Relaxed structures: AlLa on amorphous Al2O3

The learned potential PET-MAD made the oxide and the electrode by melting and quenching. DFT then relaxed the atoms toward forces of 0.1 eV/Å.

A periodic stack of oxide and electrode (Al81La22O87), relaxed in r2SCAN:
190
Lattice="10.5 0 0 0 10.5 0 0 0 27.6677" pbc="T T T"
O 6.781 9.107 0.006
Al 2.789 6.378 0.302
O 9.002 4.812 0.413
O 6.173 4.045 0.464
Al 5.655 2.356 0.627
O 2.79 4.657 0.644
O 6.448 6.528 0.613
Al 0.28 0.983 0.659
O 3.918 1.904 0.798
Al 3.448 0.139 0.946
O 0.968 6.593 1.018
O 1.622 10.312 1
Al 2.609 3.068 1.106
Al 1.058 8.419 1.141
Al 5.631 8.064 1.273
Al 7.458 5.238 1.364
O 9.687 8.73 1.413
Al 10.132 5.668 1.545
O 4.013 7.168 1.593
O 4.909 9.864 1.658
O 10.149 1.673 2.175
O 6.207 1.816 2.214
O 8.678 6.479 2.304
Al 6.223 0.055 2.768
O 2.263 2.825 2.846
O 0.236 4.65 2.829
O 6.584 8.184 2.801
O 1.805 8.308 2.81
Al 8.448 8.458 2.78
O 8.028 10.271 2.85
O 7.376 4.529 2.992
Al 0.49 2.942 3.125
Al 3.217 7.154 3.192
Al 6.535 3.057 3.446
Al 9.177 0.984 3.619
O 2.695 5.556 3.72
Al 8.197 5.933 4.044
O 4.987 3.484 4.25
Al 3.116 3.78 4.183
O 7.762 2.064 4.284
Al 0.994 8.92 4.258
O 5.582 10.191 4.335
Al 0.895 5.525 4.42
O 8.696 7.809 4.412
Al 6.01 8.056 4.55
O 10.201 10.164 4.498
O 10.258 2.268 4.566
O 4.205 7.806 4.576
O 6.612 6.343 4.904
O 9.635 5.38 4.982
O 1.022 7.289 5.08
O 2.296 9.707 5.134
O 1.589 4.02 5.2
O 3.373 2.231 5.627
Al 2.761 0.66 6.039
Al 7.857 2.369 6.04
Al 0.616 2.772 6.026
Al 4.934 2.931 6.025
Al 3.445 8.582 6.019
O 6.847 8.928 6.045
Al 5.833 10.436 6.043
Al 8.421 8.087 6.158
Al 10.17 0.071 6.332
O 6.173 1.681 6.411
O 7.742 4.109 6.373
O 1.123 1.117 6.577
Al 6.505 5.555 6.589
O 8.761 1.021 6.7
O 4.162 10.154 6.691
Al 9.328 5.114 6.757
O 9.979 8.833 6.813
O 5.114 4.401 6.884
Al 0.807 7.546 6.873
O 8.168 6.557 7.004
O 10.232 3.62 7.214
O 2.39 8.104 7.342
O 0.212 6.085 7.525
La 7.617 0.885 9.135
La 1.162 4.539 9.065
La 5.438 4.715 9.388
La 6.937 7.237 9.393
La 3.529 8.96 9.442
Al 0.102 1.606 10.082
Al 4.591 1.619 10.33
Al 8.625 3.668 10.422
La 0.002 8.99 10.639
Al 2.12 6.544 11.399
Al 2.293 1.1 11.518
Al 3.486 3.783 11.663
Al 6.496 2.715 11.842
Al 4.765 6.88 11.828
Al 8.773 1.391 11.929
La 8.23 6.313 12.202
La 6.335 9.924 12.279
Al 2.789 9.03 12.623
La 0.527 3.919 12.66
Al 5.721 4.7 13.515
Al 0.568 7.59 13.564
La 0.088 0.26 14.079
La 4.067 1.704 14.191
La 2.866 5.562 14.542
Al 8.408 8.417 14.613
La 8.422 2.923 14.709
La 5.173 8.104 14.785
Al 7.454 5.957 15.291
Al 6.928 0.162 15.404
Al 1.249 3.014 15.777
La 2.08 9.364 16.131
La 10.436 6.507 16.454
La 5.706 3.888 16.98
Al 9.186 9.517 16.977
Al 10.373 1.302 17.137
Al 3.598 6.822 17.336
Al 5.003 0.433 17.392
Al 2.59 4.368 17.641
Al 7.735 1.378 17.68
La 6.756 7.892 18.082
Al 3.766 8.996 18.731
La 9.764 3.864 18.774
La 2.294 1.514 19.143
La 4.892 5.188 19.676
Al 7.269 3.235 20.128
O 0.594 5.374 20.434
La 6.591 0.322 20.514
O 3.414 9.14 20.595
O 0.458 2.68 20.673
O 6.526 7.908 20.695
O 0.916 0.092 20.775
O 5.856 2.652 21.13
O 8.838 10.401 21.13
Al 10.043 1.222 21.154
Al 4.816 8.182 21.249
Al 1.976 9.475 21.54
Al 0.923 4.076 21.621
Al 0.277 6.598 21.603
O 4.278 6.55 21.595
O 9.3 7.528 21.578
Al 7.528 7.275 22.007
O 1.546 7.788 22.157
Al 9.232 9.18 22.269
Al 3.679 5.053 22.355
O 2.391 3.687 22.511
O 5.186 9.439 22.506
O 7.074 5.899 22.844
O 6.952 1.006 22.851
Al 5.801 2.535 22.911
O 0.213 5.27 22.878
O 9.986 1.529 23.049
O 2.36 10.423 23.005
O 7.736 8.712 23.104
O 4.707 4.002 23.43
O 4.383 1.498 23.564
O 10.327 9.515 23.567
Al 4.073 10.168 23.704
Al 8.365 1.798 23.793
O 7.291 3.231 23.764
Al 2.271 7.437 23.792
Al 6.797 10.005 23.807
Al 3.162 2.753 23.862
O 3.154 5.951 23.884
Al 0.89 0.513 23.953
Al 7.253 4.943 24.232
Al 10.485 5.6 24.572
O 3.228 8.681 24.6
O 1.669 1.968 24.657
O 0.753 7.191 24.741
O 8.037 0.408 24.954
O 5.504 9.954 24.968
Al 4.187 5.089 25.059
O 8.793 5.327 25.098
Al 10.401 8.725 25.161
O 3.243 3.633 25.488
O 5.983 5.134 25.478
O 1.089 10.003 25.613
O 8.867 2.675 25.943
O 0.509 4.457 25.861
Al 1.642 3.101 26.032
Al 2.6 9.231 26.163
O 9.213 8.315 26.279
Al 9.304 4.252 26.435
Al 8.117 1.248 26.494
O 4.026 6.092 26.623
Al 5.659 10.159 26.687
O 3.881 10.173 26.946
O 6.408 1.273 27.09
Al 5.587 5.473 27.171
O 2.206 8.072 27.387
O 9.245 0.39 27.553
Al 8.643 9.153 27.635
O 1.288 2.367 27.657

A periodic stack of oxide and electrode (Al81La22O87), relaxed in r2SCAN:
190
Lattice="10.5 0 0 0 10.5 0 0 0 27.5734" pbc="T T T"
O 4.659 2.259 0.17
O 6.748 4.021 0.229
O 3.929 5.223 0.232
O 10.095 7.258 0.17
O 5.875 10.09 0.351
O 0.299 1.41 0.475
Al 5.676 8.415 0.508
Al 5.088 3.938 0.671
O 7.345 7.778 0.869
O 9.704 3.79 1.049
Al 5.664 1.081 1.094
Al 2.325 5.052 1.067
Al 7.975 3.276 1.178
O 0.217 9.46 1.284
O 7.396 1.564 1.516
O 4.362 8.006 1.523
O 2.347 3.439 1.662
O 1.51 6.416 1.938
Al 0.194 7.744 1.927
Al 0.652 0.539 2.033
O 5.019 3.803 2.481
Al 9.611 4.905 2.503
O 9.232 6.664 2.49
O 4.676 1.13 2.582
Al 7.636 7.434 2.6
Al 3.368 2.498 2.693
O 7.947 4.24 2.718
Al 8.042 0.426 2.757
O 2.222 0.774 2.784
O 6.145 6.499 2.984
O 9.749 0.767 3.124
Al 4.537 7.368 3.081
O 7.611 9.167 3.149
Al 6.328 4.722 3.262
Al 3.667 10.469 3.482
O 0.481 4.811 3.683
O 3.462 6.148 3.77
Al 1.598 6.381 3.775
O 0.655 7.941 3.778
O 4.252 8.866 4.092
O 7.543 1.117 4.287
O 2.763 3.028 4.343
Al 1.089 3.505 4.728
Al 9.278 0.997 5.013
O 6.647 4.629 4.976
Al 7.698 8.933 4.974
O 3.778 0.744 5.057
O 7.756 7.227 5.061
O 10.228 2.475 5.207
O 9.226 9.693 5.293
Al 0.211 8.69 5.422
Al 3.596 5.96 5.594
O 1.877 6.372 5.58
Al 6.71 1.005 5.835
Al 3.767 2.46 5.756
O 6.319 9.722 5.811
O 1.226 10.038 5.754
Al 4.758 8.801 5.893
Al 7.742 5.739 5.952
O 5.569 2.313 6.163
O 4.761 7.09 6.152
Al 2.643 0.21 6.34
O 4.072 4.341 6.263
O 9.342 5.097 6.342
Al 5.825 4.05 6.414
O 1.135 4.141 6.398
O 8.244 1.281 6.656
Al 0.565 5.944 6.735
Al 9.954 3.418 6.836
O 10.317 7.58 6.755
O 2.774 1.813 7.088
O 3.735 9.564 7.106
O 6.768 5.162 7.388
La 2.119 3.593 8.566
La 9.031 1.223 8.88
La 9.554 7.012 9.134
La 5.438 5.838 9.267
La 3.851 10.115 9.389
Al 2.16 6.803 9.868
Al 6.546 8.645 10.09
Al 5.002 2.632 10.446
Al 10.227 3.708 10.922
Al 1.478 1.597 10.954
Al 6.751 0.595 11.124
Al 4.059 7.811 11.533
Al 8.741 9.047 11.512
Al 7.523 6.614 11.57
Al 9.364 1.119 11.924
La 2.768 4.44 11.976
La 1.204 9.28 12.13
La 7.407 3.445 12.393
La 4.008 0.559 12.835
Al 5.275 5.865 12.87
La 10.268 6.612 13.282
La 6.291 8.873 13.597
La 0.795 2.363 14.062
Al 7.379 5.895 14.358
La 8.441 0.169 14.814
Al 2.046 5.028 15.217
La 3.704 7.735 15.175
La 4.987 3.429 15.307
Al 0.8 9.354 15.519
Al 2.806 0.737 15.972
La 9.307 4.167 16.036
Al 8.566 7.549 16.077
Al 5.323 0.166 16.207
Al 6.227 6.293 16.667
Al 0.833 6.813 16.722
Al 1.968 3.082 17.044
Al 0.275 0.973 17.203
Al 7.246 1.552 17.458
Al 6.6 4.075 18.023
La 3.568 5.539 18.274
La 2.513 9.058 18.331
La 6.332 8.858 18.523
La 9.724 8.719 18.74
La 4.308 1.827 18.87
La 10.205 4.128 19.303
O 3.535 7.719 20.402
Al 7.058 3.825 20.506
O 0.92 8.034 20.623
O 5.174 10.217 20.577
O 8.623 2.988 20.674
O 1.728 5.091 20.688
Al 2.121 6.792 20.99
O 5.683 2.6 21.149
O 8.243 8.227 21.232
Al 8.719 6.452 21.269
O 0.635 2.459 21.43
Al 4.013 9.149 21.391
O 2.486 10.294 21.505
O 10.085 10.495 21.493
Al 6.046 0.882 21.603
Al 9.366 1.781 21.708
O 7.309 5.264 21.688
Al 0.943 9.4 21.657
O 7.753 0.667 21.807
O 3.07 2.717 21.81
Al 1.66 3.875 21.971
Al 1.937 1.381 22.174
Al 8.58 9.648 22.166
Al 4.615 3.342 22.496
O 4.664 5.113 22.514
O 2.291 6.649 22.782
O 9.616 6.539 22.948
O 4.427 8.465 22.934
O 5.233 0.633 23.151
Al 6.463 5.115 23.237
O 0.821 8.822 23.309
O 9.31 2.422 23.411
O 6.34 3.254 23.475
Al 4.064 6.614 23.475
Al 0.742 7.082 23.526
O 1.179 1.021 23.739
O 1.441 3.853 23.741
O 8.935 9.731 23.902
O 5.867 6.571 24.059
O 4.098 3.01 24.224
Al 7.925 3.001 24.313
O 7.962 4.781 24.415
Al 4.749 9.723 24.382
Al 0.19 10.105 24.424
Al 5.441 1.828 24.516
Al 9.069 6.096 24.603
Al 0.167 2.375 24.671
Al 2.773 3.915 24.95
O 6.476 9.338 24.944
O 3.451 5.639 25.047
O 7.173 1.575 25.143
O 0.258 6.45 25.116
Al 6.471 7.616 25.283
O 3.649 8.642 25.274
Al 7.987 10.437 25.297
O 4.444 0.721 25.458
O 9.886 0.859 25.523
O 8.143 7.182 25.686
O 0.804 9.364 25.95
O 2.3 2.738 26.246
Al 3.857 6.535 26.548
Al 2.479 9.082 26.485
Al 3.414 1.401 26.726
O 5.443 7.314 26.675
Al 0.819 6.51 26.77
O 8.675 9.681 26.832
O 2.34 7.354 27.022
Al 10.349 10.424 27.105
Al 8.597 7.968 27.229
Al 0.475 3.152 27.283
O 1.203 4.885 27.269
O 2.711 0.001 27.429

A periodic stack of oxide and electrode (Al81La22O87), relaxed in r2SCAN:
190
Lattice="10.5 0 0 0 10.5 0 0 0 28.1288" pbc="T T T"
Al 1.474 8.2 0.011
Al 3.654 1.229 0.186
O 4.535 2.76 0.241
O 7.92 9.538 0.215
O 5.558 7.531 0.275
Al 9.249 5.251 0.435
O 4.989 10.436 0.549
Al 2.002 5.602 0.585
O 8.688 3.553 0.703
Al 4.327 8.795 0.659
Al 6.133 3.176 0.796
O 7.109 1.701 0.871
O 8.131 6.419 0.907
Al 6.683 0.024 0.999
Al 9.652 9.581 0.956
O 0.336 5.163 1.136
O 9.783 0.804 1.193
Al 6.497 6.41 1.365
O 2.293 7.179 1.397
O 1.069 9.477 1.361
Al 1.179 1.004 1.629
O 5.679 4.784 1.621
Al 8.767 2.129 1.824
O 3.024 1.387 2.066
O 2.513 4.613 2.186
O 3.995 8.909 2.443
O 0.333 2.579 2.472
Al 0.791 4.294 2.641
O 9.438 8.826 2.601
Al 4.197 4.759 2.705
O 6.728 9.809 2.662
O 6.647 7.185 2.921
Al 2.971 7.535 2.949
Al 0.628 9.173 3.096
Al 7.831 8.482 3.249
O 7.825 2.138 3.276
O 0.989 0.31 3.447
O 4.199 6.377 3.411
Al 5.146 9.748 3.548
Al 3.652 2.026 3.604
O 4.586 3.556 3.919
O 1.591 7.986 3.983
O 5.045 0.945 4.054
Al 0.605 1.86 4.142
O 10.47 4.651 4.104
Al 5.614 6.987 4.351
O 2.186 2.604 4.534
Al 6.813 1.581 4.552
O 8.001 8.11 4.899
O 5.214 8.616 4.881
O 9.874 1.718 5.244
O 6.049 5.643 5.355
O 2.326 5.715 5.45
O 7.403 0.299 5.641
Al 2.235 4.006 5.725
Al 1.494 7.191 5.658
O 6.57 2.763 5.833
Al 5.29 3.992 5.751
Al 9.982 4.859 5.75
O 10.297 6.66 6.055
Al 9.047 7.904 6.22
Al 9.009 0.686 6.262
O 3.736 3.675 6.542
O 0.678 3.815 6.631
O 9.683 9.53 6.614
O 8.475 4.684 6.734
O 1.81 8.468 6.803
Al 6.968 5.803 6.926
La 6.328 9.244 7.168
O 7.86 7.267 7.377
O 1.029 0.893 7.528
Al 7.453 3.188 7.476
O 6.035 4.428 7.512
O 8.899 1.947 7.596
Al 0.694 9.618 7.646
Al 0.245 2.488 7.815
La 3.885 4.494 8.789
La 3.236 8.059 8.853
La 9.5 5.896 9.228
La 2.707 0.816 9.416
La 8.767 1.364 10.149
Al 5.591 2.033 10.107
Al 0.391 8.979 10.194
Al 1.038 3.399 10.327
Al 8.194 8.777 10.3
Al 5.753 9.919 10.278
Al 7.068 4.214 10.358
Al 1.622 6.06 10.9
La 5.904 7.045 11.692
Al 9.341 3.789 11.908
La 4.032 4.156 12.006
Al 6.839 2.39 12.461
La 0.625 0.76 12.586
La 2.574 8.566 12.594
Al 7.46 9.95 12.655
La 9.564 7.528 12.985
La 4.426 0.497 13.146
Al 7.485 4.942 13.362
La 0.937 4.705 14.018
Al 3.759 6.488 14.78
La 8.415 1.677 15.037
La 6.83 7.825 15.343
La 5.215 3.754 15.386
Al 1.437 8 15.407
Al 8.476 4.819 15.734
La 1.869 0.854 16.052
Al 5.414 0.541 16.179
Al 3.837 8.878 16.239
Al 9.855 9.436 16.294
Al 9.964 6.645 16.713
Al 2.052 5.724 16.782
Al 0.029 3.74 17.194
Al 4.51 6.541 17.547
Al 6.368 2.167 17.94
Al 8.402 8.227 18.127
La 1.606 8.254 18.633
La 7.429 5.123 18.67
La 9.472 1.025 18.948
La 3.179 3.701 18.887
La 5.61 9.533 18.934
Al 10.431 4.204 19.926
Al 9.204 7.182 20.321
O 1.559 4.777 20.445
O 9.206 5.413 20.419
O 10.212 2.586 20.679
O 0.282 7.924 20.668
O 8.959 0.277 21.297
O 3.877 3.517 21.267
O 2.453 0.781 21.574
O 6.386 5.457 21.784
O 8.208 7.817 21.792
Al 9.285 1.878 22.002
Al 3.595 10.01 21.987
Al 2.071 5.099 22.074
Al 2.861 2.315 22.176
Al 4.861 4.616 22.218
Al 0.97 7.995 22.242
O 2.666 8.414 22.266
O 8.132 3.073 22.351
Al 8.76 9.426 22.377
O 3.66 5.854 22.627
Al 6.952 6.931 22.666
O 1.016 6.319 22.865
O 1.827 3.587 22.99
Al 7.311 4.357 22.968
O 10.352 9.016 23.199
Al 3.821 7.567 23.39
O 5.629 7.826 23.359
O 5.738 3.719 23.522
O 7.561 9.827 23.617
O 3.607 2.054 23.727
O 9.569 1.439 23.751
O 7.725 5.836 23.913
O 4.076 9.784 23.868
Al 5.842 9.609 24.203
Al 5.134 2.329 24.525
Al 0.681 5.761 24.503
O 9.95 4.512 24.567
Al 2.598 3.327 24.694
Al 8.153 0.734 24.771
O 6.33 1.049 24.81
Al 10.084 2.77 24.841
O 3.12 7.615 25.047
Al 0.001 8.99 24.973
O 2.165 5.053 25.127
O 10.17 7.146 25.137
O 1.229 2.341 25.437
Al 8.718 6.056 25.392
O 1.426 9.812 25.625
O 4.153 3.299 25.669
Al 3.494 9.375 25.73
O 9.057 9.84 25.683
O 8.701 2.255 25.919
O 5.401 8.933 25.877
O 4.902 5.954 26.219
Al 3.015 6.198 26.232
Al 1.805 0.91 26.34
O 7.639 7.332 26.255
O 3.545 0.622 26.443
Al 5.86 7.372 26.563
O 8.947 5.003 26.818
Al 8.56 8.68 26.938
Al 4.688 4.213 27.036
Al 8.158 3.425 27.088
O 1.547 6.66 27.232
O 6.478 3.857 27.285
O 3.092 8.787 27.551
O 3.252 4.986 27.688
O 10.148 8.492 27.741
O 1.777 1.265 28.074
